Relaxed structures from a DFT study of interstitial H in amorphous InGaZnO4 (cooled at 3 K/ps)

They can include metastable forms and reference structures, such as a clean host or a free molecule. Learned potentials proposed many of the starting structures, and made any amorphous part.

A periodic cell (24 Ga, 1 H, 24 In, 96 O and 24 Zn atoms, charge +1), relaxed in r2SCAN:
169
Lattice="12.8984 0 0 0 12.8984 0 0 0 12.8984" pbc="T T T"
O 9.739 11.945 0.069
Zn 5.774 8.107 0.179
O 1.43 2.838 0.324
Ga 7.892 12.198 0.266
O 11.366 1.336 0.397
O 4.654 2.191 0.432
O 7.806 4.205 0.401
Zn 8.036 6.239 0.383
O 12.696 7.135 0.385
O 5.849 12.215 0.519
O 11.54 4.022 0.641
Ga 10.937 7.669 0.8
O 7.876 0.996 1.051
O 9.745 6.374 1.114
O 4.838 9.488 1.144
O 7.67 10.616 1.345
Zn 5.944 4.663 1.353
O 3.961 4.833 1.442
Ga 0.921 12.197 1.364
O 6.456 6.711 1.503
In 12.699 2.414 1.615
O 12.102 11.6 1.646
Zn 10.59 12.878 1.634
In 3.075 2.936 1.739
O 2.61 7.708 1.704
In 5.838 1.073 1.834
In 8.501 2.769 1.897
O 1 5.149 1.882
Ga 5.933 10.632 2.02
O 2.401 11.341 1.974
O 10.725 8.931 2.131
Zn 10.792 5.027 2.173
Zn 3.12 9.533 2.156
Zn 9.002 9.783 2.332
O 0.908 0.826 2.428
In 0.663 7.248 2.418
O 6.537 3.111 2.623
Zn 3.471 6.249 2.74
O 4.023 1.447 2.939
O 10.156 1.272 3.12
O 11.692 6.523 3.12
O 5.344 12.047 3.085
Zn 3.386 12.483 3.123
O 9.503 3.968 3.21
O 0.553 9.172 3.237
O 12.193 3.498 3.322
In 11.766 10.395 3.303
In 6.721 7.511 3.408
O 2.072 3.209 3.589
Ga 0.837 4.556 3.688
O 6.191 9.516 3.677
O 9.772 11.183 3.676
O 8.731 8.33 3.753
O 7.164 0.917 3.886
Ga 10.464 7.558 3.987
O 1.798 6.221 4.054
O 4.725 6.816 4.079
O 3.273 9.602 4.141
Zn 8.924 0.053 4.185
Zn 0.74 0.327 4.273
Ga 11.022 2.467 4.3
Ga 6.375 2.56 4.497
O 7.12 5.822 4.549
O 4.889 3.704 4.714
Ga 6.079 12.49 4.786
In 3.389 2.202 4.885
O 12.799 11.479 4.894
O 2.582 0.105 4.962
Ga 4.878 9.645 4.98
In 1.425 9.777 5.004
In 8.772 4.757 5.051
Ga 5.382 5.426 5.065
O 11.042 9.021 5.11
O 12.38 1.443 5.315
In 9.004 9.931 5.316
O 10.157 6.329 5.41
O 7.628 11.598 5.419
O 5.303 1.196 5.656
O 0.289 4.809 5.685
O 4.893 11.371 5.725
O 7.5 3.207 5.833
O 10.403 3.449 5.754
Ga 1.366 6.385 5.829
O 9.594 0.594 6.056
O 0.649 8.079 6.139
In 11.495 12.54 6.249
Zn 0.552 2.806 6.413
Zn 11.383 5.073 6.379
Ga 3.326 12.055 6.396
O 2.453 2.864 6.596
O 8.076 8.644 6.649
O 5.2 8.773 6.561
Zn 9.128 2.314 6.729
Ga 11.911 8.75 6.76
O 2.212 10.625 6.781
O 5.284 5.459 6.915
Zn 9.106 7.112 6.99
O 10.151 10.955 7.006
O 2.636 6.179 7.079
In 8.277 12.235 7.308
O 8.54 5.342 7.388
Ga 5.277 1.243 7.559
In 4.336 7.271 7.72
Ga 6.666 9.097 7.722
O 3.796 0.161 7.849
In 6.78 4.169 7.792
In 3.435 4.276 7.782
O 10.795 7.774 7.806
O 12.552 2.592 8.129
O 12.635 9.794 8.14
O 6.896 0.684 8.177
O 5.073 2.963 8.179
O 12.213 12.567 8.182
O 8.563 2.863 8.438
O 11.488 5.099 8.394
Ga 1.573 9.892 8.356
O 7.148 10.72 8.405
O 5.986 7.91 8.943
O 2.697 8.424 8.912
In 10.997 11.029 9.04
O 1.715 4.476 9.11
Ga 12.657 1.103 9.205
Ga 12.852 4.039 9.206
Ga 11.417 6.808 9.231
In 9.306 4.674 9.314
O 9.171 12.475 9.284
O 4.079 5.851 9.374
Zn 2.917 12.854 9.545
O 2.209 10.991 9.747
In 2.068 6.44 9.758
In 8.084 1.379 9.875
O 7.208 4.928 9.875
O 1.432 1.108 9.979
O 0.101 7.207 10.011
Ga 7.974 11.105 9.988
O 9.907 6.475 10.209
H 2.91 3.401 10.339
O 9.32 9.914 10.339
In 5.855 6.519 10.534
O 11.435 1.294 10.559
In 3.588 9.413 10.619
O 5.298 10.417 10.837
O 4.256 0.341 10.969
O 6.51 2.26 11.008
O 9.063 3.191 10.992
O 12.422 4.128 10.983
Zn 9.056 8.03 11.01
O 11.937 11.116 10.959
O 3.302 3.149 11.194
Zn 1.006 11.006 11.328
O 7.334 12.281 11.27
Ga 4.767 2.024 11.521
Ga 7.199 3.906 11.535
Zn 12.822 8.267 11.64
Ga 5.432 11.989 11.641
O 4.362 7.717 11.689
Zn 1.586 1.591 11.791
In 10.921 2.893 11.85
O 7.378 7.477 11.85
O 1.697 9.169 11.798
O 2.118 5.905 11.858
Zn 11.792 12.858 11.933
O 5.624 4.947 12.024
O 10.813 8.56 12.071
Zn 10.395 10.418 12.075
Zn 3.726 4.871 12.3
O 0.958 12.623 12.452
Zn 2.668 7.611 12.732
In 0.401 5.019 12.77

A periodic cell (24 Ga, 1 H, 24 In, 96 O and 24 Zn atoms, charge +1), relaxed in HSE06:
169
Lattice="12.8984 0 0 0 12.8984 0 0 0 12.8984" pbc="T T T"
O 9.741 11.949 0.084
Zn 5.76 8.113 0.169
O 1.45 2.82 0.337
Ga 7.896 12.197 0.28
O 11.363 1.357 0.4
O 4.671 2.186 0.437
O 7.785 4.21 0.377
Zn 8.024 6.252 0.371
O 12.689 7.142 0.389
O 5.842 12.217 0.54
O 11.556 4.021 0.623
Ga 10.935 7.688 0.811
O 7.873 0.996 1.07
O 9.745 6.387 1.065
O 4.841 9.492 1.158
Zn 5.931 4.673 1.335
O 3.95 4.827 1.426
O 7.669 10.628 1.365
Ga 0.911 12.197 1.388
O 6.458 6.723 1.502
In 12.707 2.421 1.604
Zn 10.604 12.896 1.642
In 3.089 2.931 1.733
O 2.586 7.714 1.707
O 12.099 11.6 1.68
In 5.837 1.066 1.841
In 8.463 2.788 1.867
O 0.977 5.157 1.878
Ga 5.933 10.636 2.029
O 2.385 11.34 2.004
Zn 10.777 5.04 2.132
O 10.711 8.949 2.134
Zn 3.125 9.531 2.171
O 0.879 0.826 2.442
In 0.647 7.25 2.424
Zn 8.992 9.801 2.372
O 6.524 3.103 2.618
Zn 3.45 6.246 2.732
O 4.024 1.448 2.932
O 9.471 3.991 3.138
O 11.66 6.546 3.087
O 5.348 12.044 3.099
Zn 3.392 12.483 3.135
O 10.185 1.248 3.162
O 12.203 3.475 3.319
O 0.527 9.159 3.267
In 11.756 10.391 3.319
In 6.713 7.509 3.406
O 2.095 3.225 3.575
Ga 0.837 4.547 3.677
O 6.175 9.502 3.681
O 9.772 11.17 3.722
O 8.72 8.335 3.77
O 7.165 0.912 3.897
O 1.773 6.216 4.043
Ga 10.449 7.563 3.992
O 4.733 6.786 4.055
Zn 8.932 0.059 4.211
O 3.267 9.591 4.161
Zn 0.739 0.31 4.286
Ga 11.075 2.421 4.316
Ga 6.378 2.552 4.494
O 7.129 5.835 4.552
O 4.903 3.698 4.717
Ga 6.084 12.49 4.795
In 3.397 2.213 4.871
O 12.783 11.47 4.912
O 2.586 0.119 4.968
In 8.779 4.744 4.985
Ga 4.875 9.65 4.989
In 1.422 9.771 5.008
Ga 5.395 5.42 5.06
O 11.032 9.009 5.129
O 12.4 1.43 5.349
In 9.009 9.933 5.345
O 10.144 6.307 5.386
O 7.626 11.598 5.444
O 5.302 1.197 5.652
O 10.396 3.442 5.708
O 0.286 4.811 5.684
O 4.884 11.375 5.723
O 7.51 3.225 5.806
Ga 1.37 6.377 5.821
O 9.601 0.588 6.088
O 0.661 8.073 6.138
In 11.493 12.532 6.268
Zn 0.582 2.812 6.433
Zn 11.37 5.057 6.375
Ga 3.324 12.064 6.397
O 2.483 2.883 6.581
O 5.202 8.782 6.571
Zn 9.126 2.331 6.709
O 8.088 8.654 6.675
Ga 11.925 8.731 6.76
O 2.203 10.637 6.776
O 5.299 5.469 6.907
O 2.674 6.178 7.031
Zn 9.106 7.101 6.968
O 10.143 10.967 7.034
In 8.273 12.238 7.323
O 8.547 5.338 7.394
Ga 5.274 1.257 7.549
In 4.341 7.273 7.713
Ga 6.668 9.103 7.733
O 3.801 0.17 7.845
In 6.79 4.187 7.769
In 3.447 4.293 7.77
O 10.823 7.727 7.778
O 12.595 2.584 8.149
O 12.633 9.79 8.133
O 6.89 0.693 8.165
O 5.087 2.984 8.152
O 12.199 12.57 8.195
Ga 1.571 9.894 8.347
O 8.556 2.879 8.422
O 11.484 5.07 8.399
O 7.157 10.719 8.425
O 5.984 7.902 8.934
O 2.685 8.42 8.908
In 11.004 11.026 9.042
O 1.716 4.506 9.077
Ga 12.679 1.094 9.216
Ga 12.864 4.04 9.214
Ga 11.421 6.78 9.217
In 9.29 4.685 9.31
O 9.147 12.511 9.301
O 4.071 5.867 9.361
Zn 2.944 12.836 9.553
O 2.199 10.982 9.742
In 8.076 1.411 9.839
In 2.07 6.441 9.764
O 7.201 4.933 9.866
O 1.448 1.079 9.994
O 0.098 7.189 10.003
Ga 7.992 11.12 9.996
O 9.908 6.478 10.189
H 2.943 3.368 10.337
O 9.343 9.931 10.321
In 5.85 6.529 10.526
O 11.472 1.308 10.573
In 3.554 9.396 10.62
O 5.236 10.407 10.856
O 4.274 0.33 10.987
O 6.524 2.258 11.003
O 9.081 3.208 10.975
O 12.444 4.129 10.989
Zn 9.069 8.034 11.005
O 11.933 11.129 10.951
O 3.331 3.137 11.193
Zn 0.999 11.012 11.324
O 7.322 12.223 11.307
Ga 4.787 2.006 11.533
Ga 7.19 3.917 11.514
Zn 12.806 8.249 11.631
O 4.345 7.711 11.687
Ga 5.427 11.961 11.668
Zn 1.592 1.558 11.81
In 10.933 2.903 11.836
O 7.373 7.487 11.829
O 1.678 9.165 11.788
O 2.108 5.905 11.854
Zn 11.785 12.867 11.944
O 5.62 4.961 12
O 10.808 8.57 12.079
Zn 10.399 10.431 12.066
Zn 3.722 4.866 12.285
O 0.948 12.608 12.476
Zn 2.647 7.614 12.734
In 0.396 5.033 12.772

A periodic cell (24 Ga, 24 In, 96 O and 24 Zn atoms), relaxed in r2SCAN:
168
Lattice="12.8984 0 0 0 12.8984 0 0 0 12.8984" pbc="T T T"
O 9.705 11.917 0.129
Zn 5.794 8.123 0.169
O 11.473 1.312 0.338
O 1.487 2.97 0.281
Ga 7.876 12.18 0.288
O 4.679 2.178 0.432
O 7.818 4.202 0.413
Zn 8.033 6.237 0.378
O 12.681 7.152 0.401
O 5.847 12.199 0.522
O 11.556 4.036 0.554
Ga 10.923 7.689 0.823
O 7.865 0.992 1.051
O 9.745 6.373 1.105
O 4.83 9.47 1.157
Zn 5.934 4.681 1.352
O 3.96 4.842 1.42
O 7.648 10.593 1.371
Ga 0.944 12.148 1.371
In 12.787 2.411 1.541
O 6.466 6.727 1.5
Zn 10.622 0.002 1.567
In 3.108 2.932 1.717
O 2.604 7.701 1.713
O 12.108 11.628 1.735
In 5.837 1.069 1.831
In 8.493 2.761 1.897
O 0.972 5.176 1.896
Ga 5.913 10.625 2.035
Zn 10.812 5.013 2.127
O 2.387 11.301 2.091
O 10.706 8.92 2.182
Zn 3.135 9.507 2.197
O 0.984 0.829 2.381
In 0.655 7.253 2.436
Zn 8.989 9.796 2.367
O 6.541 3.118 2.636
Zn 3.468 6.229 2.75
O 4.044 1.47 2.965
O 10.137 1.262 3.075
O 11.672 6.512 3.112
O 5.331 12.046 3.09
Zn 3.378 12.525 3.139
O 12.212 3.473 3.249
O 9.545 3.942 3.197
O 0.524 9.158 3.27
In 11.749 10.399 3.343
In 6.71 7.509 3.411
O 2.087 3.223 3.579
Ga 0.831 4.553 3.677
O 6.176 9.515 3.693
O 9.753 11.169 3.732
O 8.716 8.333 3.79
O 7.154 0.907 3.889
O 1.783 6.217 4.04
Ga 10.457 7.561 3.984
O 4.738 6.798 4.079
Zn 8.916 0.052 4.165
Zn 0.735 0.335 4.228
Ga 11.007 2.484 4.231
O 3.269 9.505 4.178
Ga 6.373 2.558 4.503
O 7.13 5.793 4.501
O 4.904 3.712 4.758
Ga 6.06 12.49 4.795
In 3.386 2.239 4.912
O 12.808 11.486 4.897
O 2.562 0.145 4.976
In 8.781 4.749 5.028
Ga 4.87 9.645 5.004
In 1.426 9.755 5.015
Ga 5.394 5.437 5.109
O 11.051 9.004 5.133
O 12.365 1.447 5.26
O 10.157 6.325 5.408
In 8.992 9.922 5.356
O 7.592 11.583 5.441
O 5.297 1.19 5.671
O 10.419 3.443 5.726
O 0.275 4.8 5.677
O 4.845 11.382 5.716
O 7.531 3.189 5.819
Ga 1.418 6.334 5.833
O 9.578 0.594 6.037
O 0.689 8.025 6.176
In 11.478 12.544 6.207
Zn 0.552 2.796 6.371
Zn 11.372 5.066 6.388
Ga 3.292 12.085 6.409
O 2.442 2.843 6.646
O 5.205 8.79 6.586
Zn 9.161 2.32 6.729
O 8.075 8.633 6.699
O 2.877 6.059 6.818
Ga 11.94 8.701 6.761
O 2.196 10.635 6.773
O 5.465 5.526 6.946
Zn 9.093 7.089 6.983
O 10.13 10.968 7.004
In 8.257 12.252 7.308
O 8.582 5.312 7.389
Ga 5.246 1.23 7.578
In 4.357 7.234 7.694
In 6.807 4.136 7.777
O 10.797 7.747 7.797
Ga 6.654 9.102 7.754
O 3.759 0.162 7.881
In 3.394 4.231 7.929
O 12.517 2.598 8.077
O 5.08 2.97 8.143
O 12.637 9.773 8.127
O 12.219 12.559 8.128
O 6.869 0.681 8.194
Ga 1.573 9.894 8.345
O 8.569 2.839 8.443
O 11.396 5.079 8.447
O 7.137 10.728 8.417
O 1.523 4.776 8.817
O 2.681 8.4 8.866
O 5.925 7.957 8.993
In 10.999 11.036 9.016
Ga 12.619 1.105 9.147
Ga 12.815 4.053 9.139
In 9.287 4.674 9.331
Ga 11.375 6.819 9.252
O 9.159 12.478 9.272
O 4.037 5.86 9.367
Zn 2.872 12.886 9.616
O 2.244 10.968 9.732
In 2.047 6.505 9.824
In 8.065 1.368 9.89
O 7.201 4.916 9.876
O 1.355 1.117 9.983
Ga 7.975 11.11 9.994
O 0.039 7.177 10.077
O 9.884 6.486 10.249
O 9.326 9.925 10.339
O 11.376 1.227 10.496
In 5.859 6.511 10.533
In 3.65 9.386 10.553
O 4.308 0.352 10.916
O 5.333 10.408 10.873
O 11.967 11.091 10.902
O 6.522 2.256 11.039
O 3.415 3.241 10.99
O 9.103 3.215 10.998
O 12.736 3.827 10.973
Zn 9.064 8.066 11.047
Zn 1.663 2.46 11.294
Zn 1.051 10.883 11.331
O 7.348 12.287 11.278
Ga 4.718 2.064 11.492
Ga 7.198 3.902 11.551
Ga 5.44 12.01 11.632
O 4.384 7.715 11.674
Zn 12.796 8.283 11.666
O 1.737 9.059 11.726
Zn 12.109 0.018 11.835
In 10.969 2.834 11.806
O 2.13 5.905 11.868
O 7.384 7.492 11.853
O 5.663 4.983 12.048
Zn 10.435 10.496 12.047
O 10.805 8.61 12.112
Zn 3.74 4.771 12.199
O 0.992 12.402 12.47
Zn 2.728 7.593 12.75
In 0.43 5.049 12.795

A periodic cell (24 Ga, 1 H, 24 In, 96 O and 24 Zn atoms, net moment 1 μB), relaxed in r2SCAN:
169
Lattice="12.8984 0 0 0 12.8984 0 0 0 12.8984" pbc="T T T"
Zn 5.828 8.321 0.107
O 9.698 11.958 0.143
O 1.473 2.912 0.267
Zn 3.345 6.571 0.25
Ga 7.864 12.202 0.323
O 11.371 1.371 0.382
O 4.699 2.263 0.421
O 7.719 4.27 0.393
Zn 8.019 6.301 0.426
O 12.656 7.109 0.383
O 11.55 4.047 0.623
O 5.844 12.227 0.587
Ga 10.92 7.674 0.823
O 7.85 1.043 1.046
Zn 5.858 4.746 1.246
O 9.732 6.378 1.154
O 4.848 9.532 1.211
Ga 0.924 12.217 1.327
O 7.655 10.624 1.423
O 6.439 6.816 1.486
Zn 10.612 0.015 1.621
In 12.762 2.428 1.56
O 3.958 5.075 1.569
O 12.104 11.597 1.622
In 3.131 3.112 1.657
O 2.663 7.658 1.7
In 5.815 1.114 1.849
In 8.438 2.829 1.886
O 1.006 5.167 1.855
O 2.385 11.352 1.981
Zn 3.074 9.522 2.079
Ga 5.923 10.663 2.115
Zn 10.83 5.026 2.179
O 10.726 8.903 2.2
O 0.882 0.826 2.427
In 0.689 7.267 2.356
Zn 9.013 9.805 2.377
O 6.495 3.152 2.637
O 3.985 1.516 2.894
Zn 3.473 6.381 3.018
O 10.168 1.252 3.137
O 11.726 6.517 3.141
O 5.31 12.096 3.127
Zn 3.358 12.543 3.094
O 9.518 3.954 3.203
O 0.566 9.177 3.221
O 12.206 3.496 3.276
In 11.786 10.416 3.298
In 6.729 7.549 3.411
O 2.107 3.274 3.527
Ga 0.834 4.578 3.651
O 9.792 11.187 3.728
O 8.738 8.345 3.796
O 6.209 9.553 3.75
O 7.16 0.945 3.897
Ga 10.498 7.587 3.982
O 1.747 6.256 4.077
O 3.288 9.598 4.113
Zn 8.914 0.072 4.19
Zn 0.734 0.339 4.268
Ga 11.025 2.488 4.266
O 4.778 6.946 4.264
Ga 6.37 2.602 4.503
O 7.132 5.82 4.502
In 3.383 2.256 4.845
O 4.895 3.767 4.774
Ga 6.065 12.521 4.809
O 12.805 11.487 4.89
O 2.578 0.138 4.955
In 8.787 4.784 5.041
Ga 4.859 9.644 5.022
In 1.454 9.802 4.983
O 11.071 9.024 5.144
Ga 5.424 5.478 5.152
O 12.361 1.447 5.3
In 9.001 9.936 5.349
O 10.159 6.356 5.415
O 7.618 11.62 5.433
O 5.286 1.234 5.643
O 0.325 4.726 5.641
O 10.439 3.495 5.742
O 4.882 11.391 5.745
O 7.523 3.233 5.825
Ga 1.352 6.367 5.869
O 9.57 0.619 6.071
O 0.728 8.126 6.158
In 11.452 12.537 6.207
Zn 0.549 2.773 6.405
Zn 11.419 5.106 6.375
Ga 3.316 12.09 6.4
O 2.447 2.832 6.597
Zn 9.156 2.356 6.723
O 8.04 8.658 6.678
O 5.138 8.835 6.65
Ga 11.957 8.737 6.78
O 2.223 10.639 6.784
O 2.77 6.138 6.944
O 5.372 5.537 6.99
H 12.47 6.403 6.957
Zn 9.103 7.14 6.996
O 10.107 10.97 7.017
In 8.246 12.253 7.324
O 8.54 5.373 7.396
Ga 5.253 1.279 7.548
In 6.789 4.187 7.788
In 4.32 7.265 7.772
Ga 6.634 9.109 7.765
O 3.785 0.196 7.854
In 3.359 4.231 7.855
O 10.77 7.844 7.852
O 12.518 2.598 8.107
O 5.074 3.006 8.132
O 12.142 12.572 8.138
O 6.877 0.723 8.16
O 12.671 9.796 8.152
O 8.569 2.898 8.431
Ga 1.623 9.905 8.38
O 11.342 5.095 8.461
O 7.122 10.724 8.468
O 1.498 4.715 8.857
O 5.98 7.869 8.963
O 2.678 8.384 9
In 11.013 11.004 9.026
Ga 12.578 1.097 9.172
Ga 12.759 4.049 9.185
In 9.271 4.713 9.341
Ga 11.357 6.843 9.277
O 9.131 12.521 9.303
O 3.99 5.743 9.47
Zn 2.94 12.852 9.572
In 1.942 6.507 9.786
O 2.269 10.975 9.751
In 8.09 1.419 9.851
O 7.179 4.937 9.892
O 1.315 0.936 9.958
Ga 8.029 11.113 10.008
O 0.006 7.258 10.106
O 9.855 6.519 10.259
O 9.403 9.943 10.304
O 11.341 1.348 10.509
In 5.912 6.567 10.593
O 3.336 2.768 10.821
In 3.389 9.291 10.939
O 11.917 11.229 10.939
O 4.31 0.151 11.005
O 6.522 2.198 11.024
O 9.028 3.236 11.012
O 12.435 4.091 10.975
Zn 9.096 8.108 11.06
Zn 3.734 4.569 11.179
O 5.206 10.132 11.167
Zn 1.003 11.174 11.272
O 7.293 12.107 11.349
Ga 4.761 1.872 11.524
Ga 7.136 3.882 11.533
Zn 1.735 1.817 11.59
Zn 12.859 8.344 11.746
Ga 5.418 11.798 11.738
O 2.172 5.722 11.775
O 4.379 7.564 11.8
Zn 11.909 0.086 11.885
In 10.889 2.921 11.852
O 7.404 7.558 11.873
O 1.537 9.399 11.903
O 5.513 4.89 11.96
O 10.794 8.638 12.146
Zn 10.453 10.516 12.103
O 0.973 12.74 12.455
In 0.422 5.015 12.739

A periodic cell (24 Ga, 1 H, 24 In, 96 O and 24 Zn atoms, net moment 1 μB), relaxed in HSE06:
169
Lattice="12.8984 0 0 0 12.8984 0 0 0 12.8984" pbc="T T T"
Zn 3.369 6.59 0.229
O 9.685 11.958 0.183
O 1.46 2.91 0.294
O 7.666 4.298 0.344
Ga 7.858 12.203 0.349
O 11.359 1.391 0.389
O 4.676 2.232 0.42
Zn 7.954 6.377 0.432
O 12.648 7.115 0.364
O 11.558 4.044 0.62
O 5.832 12.242 0.606
Ga 10.915 7.693 0.812
O 9.718 6.393 1.033
O 7.834 1.048 1.071
O 4.853 9.514 1.241
Zn 5.841 4.788 1.278
Ga 0.924 12.23 1.348
O 7.626 10.615 1.418
O 3.922 5.058 1.536
Zn 10.625 0.024 1.636
In 12.743 2.437 1.574
O 6.433 6.723 1.559
O 12.114 11.596 1.625
In 3.121 3.102 1.657
O 2.639 7.661 1.675
In 8.363 2.887 1.793
In 5.8 1.112 1.855
O 0.974 5.181 1.859
O 2.375 11.358 2.008
Zn 10.782 5.061 2.114
Zn 3.07 9.519 2.086
Ga 5.917 10.647 2.145
O 10.704 8.916 2.184
In 0.667 7.278 2.327
O 0.861 0.838 2.444
Zn 8.994 9.819 2.382
O 6.465 3.148 2.643
O 3.979 1.525 2.9
Zn 3.462 6.378 2.975
O 9.459 3.992 3.078
O 11.683 6.543 3.08
O 5.308 12.09 3.14
Zn 3.362 12.55 3.107
O 10.264 1.196 3.21
O 0.533 9.162 3.229
O 12.219 3.49 3.312
In 11.766 10.416 3.285
In 6.707 7.543 3.411
O 2.125 3.309 3.549
Ga 0.825 4.587 3.643
O 9.773 11.175 3.728
O 8.713 8.35 3.784
O 6.183 9.536 3.766
O 7.163 0.932 3.909
O 1.732 6.255 4.04
Ga 10.472 7.598 3.958
O 3.261 9.572 4.133
Zn 8.93 0.082 4.205
Zn 0.734 0.323 4.28
Ga 11.111 2.415 4.31
O 4.752 6.908 4.252
Ga 6.373 2.578 4.501
O 7.14 5.88 4.6
In 3.383 2.264 4.846
O 4.91 3.751 4.814
Ga 6.073 12.51 4.814
In 8.789 4.753 4.915
O 12.786 11.478 4.887
O 2.581 0.17 4.972
Ga 4.835 9.646 5.028
In 1.425 9.801 4.975
Ga 5.427 5.47 5.138
O 11.04 9.028 5.123
In 8.983 9.935 5.341
O 12.425 1.45 5.367
O 10.123 6.333 5.356
O 7.611 11.61 5.455
O 5.289 1.225 5.639
O 10.402 3.466 5.673
O 4.867 11.389 5.742
O 7.535 3.253 5.79
O 0.272 4.863 5.758
Ga 1.346 6.44 5.797
O 9.584 0.596 6.1
O 0.676 8.124 6.152
In 11.457 12.52 6.22
Zn 0.583 2.828 6.422
Zn 11.326 5.103 6.363
Ga 3.311 12.096 6.397
O 2.488 2.936 6.604
Zn 9.149 2.352 6.698
O 8.033 8.674 6.689
O 5.121 8.826 6.65
Ga 11.925 8.778 6.757
O 2.2 10.655 6.768
Zn 9.085 7.134 6.929
O 5.302 5.514 6.993
O 2.669 6.143 6.99
O 10.113 10.954 7.028
In 8.263 12.224 7.335
O 8.544 5.389 7.416
Ga 5.292 1.252 7.534
In 6.844 4.2 7.74
O 3.797 0.21 7.839
In 3.577 4.26 7.753
In 4.261 7.294 7.761
O 10.812 7.759 7.756
Ga 6.621 9.097 7.77
H 1.289 5.166 7.869
O 6.906 0.7 8.147
O 12.565 2.594 8.125
O 5.18 2.981 8.125
O 12.131 12.575 8.146
O 12.649 9.803 8.151
O 8.585 2.921 8.413
O 11.323 5.123 8.417
Ga 1.596 9.928 8.358
O 7.114 10.703 8.496
O 1.327 4.826 8.776
O 5.918 7.855 8.953
O 2.661 8.4 8.976
In 11.008 11.019 9.039
Ga 12.602 1.081 9.18
Ga 12.594 4.025 9.214
Ga 11.352 6.865 9.247
O 9.12 12.541 9.321
In 9.244 4.754 9.351
O 3.887 5.683 9.42
Zn 2.96 12.864 9.557
O 2.278 10.976 9.733
In 8.093 1.457 9.815
O 7.159 4.955 9.878
In 1.96 6.576 9.876
O 1.322 0.893 9.979
Ga 8.042 11.126 10.013
O 0.003 7.26 10.087
O 9.853 6.558 10.23
O 9.419 9.964 10.296
O 11.386 1.399 10.516
In 5.9 6.572 10.59
O 3.322 2.724 10.83
In 3.333 9.328 10.893
O 11.913 11.277 10.941
O 4.335 0.132 10.992
O 6.523 2.197 11.015
O 9.031 3.265 10.993
O 12.421 4.119 10.989
Zn 9.098 8.131 11.062
Zn 3.713 4.528 11.169
O 5.161 10.108 11.293
Zn 0.991 11.21 11.261
O 7.285 12.041 11.388
Ga 4.767 1.855 11.526
Ga 7.1 3.897 11.503
Zn 1.746 1.756 11.641
O 4.31 7.578 11.706
Zn 12.82 8.362 11.729
O 2.157 5.689 11.771
O 7.348 7.643 11.85
Ga 5.427 11.809 11.768
Zn 11.917 0.122 11.896
In 10.868 2.935 11.866
O 5.474 4.91 11.908
O 1.504 9.419 11.863
O 10.793 8.67 12.144
Zn 10.459 10.55 12.103
O 0.99 12.758 12.479
Zn 5.773 8.633 12.715
In 0.413 5.02 12.76
